Relaxed crystal structures

Y16CuW7O48 (P1), relaxed in r2SCAN:
{"group": "P1", "cell": {"a": 10.428, "b": 11.164, "c": 10.432, "alpha": 117.61, "beta": 120.13, "gamma": 76.8}, "sites": [["Y", "1a", 0.897, 0.4656, 0.1715], ["Y", "1a", 0.1009, 0.9674, 0.7947], ["Y", "1a", 0.5972, 0.5352, 0.8176], ["Y", "1a", 0.397, 0.0366, 0.2285], ["Y", "1a", 0.7774, 0.8722, 0.3059], ["Y", "1a", 0.216, 0.3745, 0.5637], ["Y", "1a", 0.7172, 0.1225, 0.6497], ["Y", "1a", 0.2781, 0.6296, 0.4726], ["Y", "1a", 0.8898, 0.4665, 0.6717], ["Y", "1a", 0.1026, 0.9668, 0.2968], ["Y", "1a", 0.6007, 0.5323, 0.2984], ["Y", "1a", 0.4065, 0.0453, 0.7383], ["Y", "1a", 0.778, 0.8721, 0.8084], ["Y", "1a", 0.2185, 0.3689, 0.0626], ["Y", "1a", 0.7137, 0.1374, 0.1544], ["Y", "1a", 0.278, 0.6284, 0.9744], ["Cu", "1a", 0.4956, 0.36, 0.9116], ["W", "1a", 0.4911, 0.8504, 0.9412], ["W", "1a", 0.9931, 0.653, 0.0548], ["W", "1a", 0.0041, 0.1527, 0.0995], ["W", "1a", 0.5041, 0.3516, 0.4111], ["W", "1a", 0.4916, 0.8455, 0.4412], ["W", "1a", 0.9909, 0.6541, 0.554], ["W", "1a", 0.0037, 0.1551, 0.5981], ["O", "1a", 0.163, 0.0442, 0.5587], ["O", "1a", 0.8414, 0.5249, 0.9731], ["O", "1a", 0.3408, 0.971, 0.8636], ["O", "1a", 0.6525, 0.4714, 0.6136], ["O", "1a", 0.0455, 0.3024, 0.5888], ["O", "1a", 0.9521, 0.7951, 0.214], ["O", "1a", 0.4482, 0.7041, 0.7426], ["O", "1a", 0.5458, 0.206, 0.4654], ["O", "1a", 0.36, 0.8214, 0.9997], ["O", "1a", 0.6057, 0.3089, 0.7979], ["O", "1a", 0.1372, 0.1811, 0.3193], ["O", "1a", 0.8608, 0.6823, 0.8648], ["O", "1a", 0.3702, 0.2401, 0.7009], ["O", "1a", 0.639, 0.7407, 0.035], ["O", "1a", 0.1301, 0.7668, 0.5972], ["O", "1a", 0.8584, 0.2631, 0.6581], ["O", "1a", 0.8855, 0.0689, 0.8621], ["O", "1a", 0.1118, 0.5733, 0.7069], ["O", "1a", 0.6083, 0.9379, 0.9067], ["O", "1a", 0.3813, 0.4349, 0.5233], ["O", "1a", 0.5879, 0.9967, 0.1658], ["O", "1a", 0.4022, 0.4946, 0.8295], ["O", "1a", 0.9104, 0.0058, 0.5802], ["O", "1a", 0.0868, 0.509, 0.4251], ["O", "1a", 0.155, 0.0319, 0.0536], ["O", "1a", 0.8413, 0.5303, 0.4786], ["O", "1a", 0.3433, 0.9706, 0.3665], ["O", "1a", 0.6484, 0.4786, 0.0885], ["O", "1a", 0.0462, 0.2967, 0.0843], ["O", "1a", 0.9482, 0.7979, 0.7103], ["O", "1a", 0.4496, 0.7046, 0.2397], ["O", "1a", 0.5473, 0.2141, 0.969], ["O", "1a", 0.3581, 0.82, 0.4979], ["O", "1a", 0.6411, 0.3251, 0.3312], ["O", "1a", 0.134, 0.1811, 0.8185], ["O", "1a", 0.8517, 0.6761, 0.3562], ["O", "1a", 0.3609, 0.2382, 0.2044], ["O", "1a", 0.6357, 0.7339, 0.5325], ["O", "1a", 0.1374, 0.7643, 0.1068], ["O", "1a", 0.8624, 0.267, 0.1624], ["O", "1a", 0.8879, 0.0697, 0.3628], ["O", "1a", 0.1104, 0.5667, 0.2051], ["O", "1a", 0.6116, 0.9322, 0.4067], ["O", "1a", 0.3885, 0.4341, 0.0295], ["O", "1a", 0.5909, 0.9907, 0.6646], ["O", "1a", 0.4107, 0.4959, 0.3284], ["O", "1a", 0.9078, 0.008, 0.0826], ["O", "1a", 0.0879, 0.5074, 0.9248]]}

Y16W7ReO48 (P1), relaxed in r2SCAN:
{"group": "P1", "cell": {"a": 10.435, "b": 11.204, "c": 10.431, "alpha": 117.75, "beta": 119.89, "gamma": 76.59}, "sites": [["Y", "1a", 0.897, 0.4656, 0.1715], ["Y", "1a", 0.1035, 0.9658, 0.7921], ["Y", "1a", 0.6035, 0.5372, 0.8106], ["Y", "1a", 0.3976, 0.0349, 0.2249], ["Y", "1a", 0.7816, 0.8712, 0.3056], ["Y", "1a", 0.2202, 0.372, 0.5628], ["Y", "1a", 0.7206, 0.124, 0.65], ["Y", "1a", 0.2818, 0.6276, 0.4714], ["Y", "1a", 0.8972, 0.4652, 0.6707], ["Y", "1a", 0.1038, 0.9649, 0.2924], ["Y", "1a", 0.6066, 0.5333, 0.3062], ["Y", "1a", 0.3984, 0.0345, 0.7245], ["Y", "1a", 0.7815, 0.8716, 0.8066], ["Y", "1a", 0.22, 0.3708, 0.0629], ["Y", "1a", 0.7199, 0.1293, 0.1542], ["Y", "1a", 0.2821, 0.6285, 0.9706], ["Re", "1a", 0.504, 0.3456, 0.9017], ["W", "1a", 0.4958, 0.8485, 0.9399], ["W", "1a", 0.9965, 0.6519, 0.0532], ["W", "1a", 0.0061, 0.1526, 0.0972], ["W", "1a", 0.5064, 0.3476, 0.406], ["W", "1a", 0.4956, 0.8454, 0.4385], ["W", "1a", 0.9964, 0.6533, 0.5541], ["W", "1a", 0.0058, 0.1528, 0.5966], ["O", "1a", 0.1564, 0.0297, 0.5506], ["O", "1a", 0.8451, 0.5289, 0.977], ["O", "1a", 0.3445, 0.9696, 0.8643], ["O", "1a", 0.6566, 0.4694, 0.6047], ["O", "1a", 0.0477, 0.2964, 0.5828], ["O", "1a", 0.9545, 0.7953, 0.2113], ["O", "1a", 0.454, 0.7046, 0.7402], ["O", "1a", 0.5474, 0.2041, 0.4628], ["O", "1a", 0.3643, 0.8198, 0.9993], ["O", "1a", 0.6325, 0.3188, 0.8174], ["O", "1a", 0.1389, 0.1799, 0.3158], ["O", "1a", 0.8634, 0.6799, 0.8622], ["O", "1a", 0.3593, 0.2338, 0.6977], ["O", "1a", 0.6413, 0.7382, 0.0335], ["O", "1a", 0.1407, 0.7634, 0.6038], ["O", "1a", 0.861, 0.2623, 0.6568], ["O", "1a", 0.8875, 0.0683, 0.8606], ["O", "1a", 0.114, 0.5682, 0.7051], ["O", "1a", 0.6136, 0.9333, 0.9059], ["O", "1a", 0.3871, 0.433, 0.5229], ["O", "1a", 0.5905, 0.9944, 0.1645], ["O", "1a", 0.4104, 0.4949, 0.8257], ["O", "1a", 0.9102, 0.0058, 0.58], ["O", "1a", 0.0907, 0.5069, 0.4236], ["O", "1a", 0.157, 0.0306, 0.0499], ["O", "1a", 0.8459, 0.5306, 0.479], ["O", "1a", 0.3448, 0.9682, 0.3637], ["O", "1a", 0.6587, 0.471, 0.1047], ["O", "1a", 0.0483, 0.2964, 0.0832], ["O", "1a", 0.9544, 0.7969, 0.7121], ["O", "1a", 0.4525, 0.7019, 0.2389], ["O", "1a", 0.5464, 0.204, 0.9636], ["O", "1a", 0.3639, 0.8184, 0.4982], ["O", "1a", 0.6405, 0.3198, 0.3216], ["O", "1a", 0.1377, 0.1806, 0.8157], ["O", "1a", 0.8632, 0.6811, 0.3634], ["O", "1a", 0.3626, 0.2364, 0.2013], ["O", "1a", 0.6411, 0.7364, 0.5328], ["O", "1a", 0.1397, 0.7628, 0.1025], ["O", "1a", 0.8623, 0.2629, 0.158], ["O", "1a", 0.8883, 0.0675, 0.3606], ["O", "1a", 0.1147, 0.5673, 0.2046], ["O", "1a", 0.6134, 0.9311, 0.4044], ["O", "1a", 0.3885, 0.4285, 0.018], ["O", "1a", 0.5908, 0.9929, 0.6635], ["O", "1a", 0.412, 0.4926, 0.3252], ["O", "1a", 0.9114, 0.006, 0.0805], ["O", "1a", 0.0918, 0.5057, 0.9234]]}
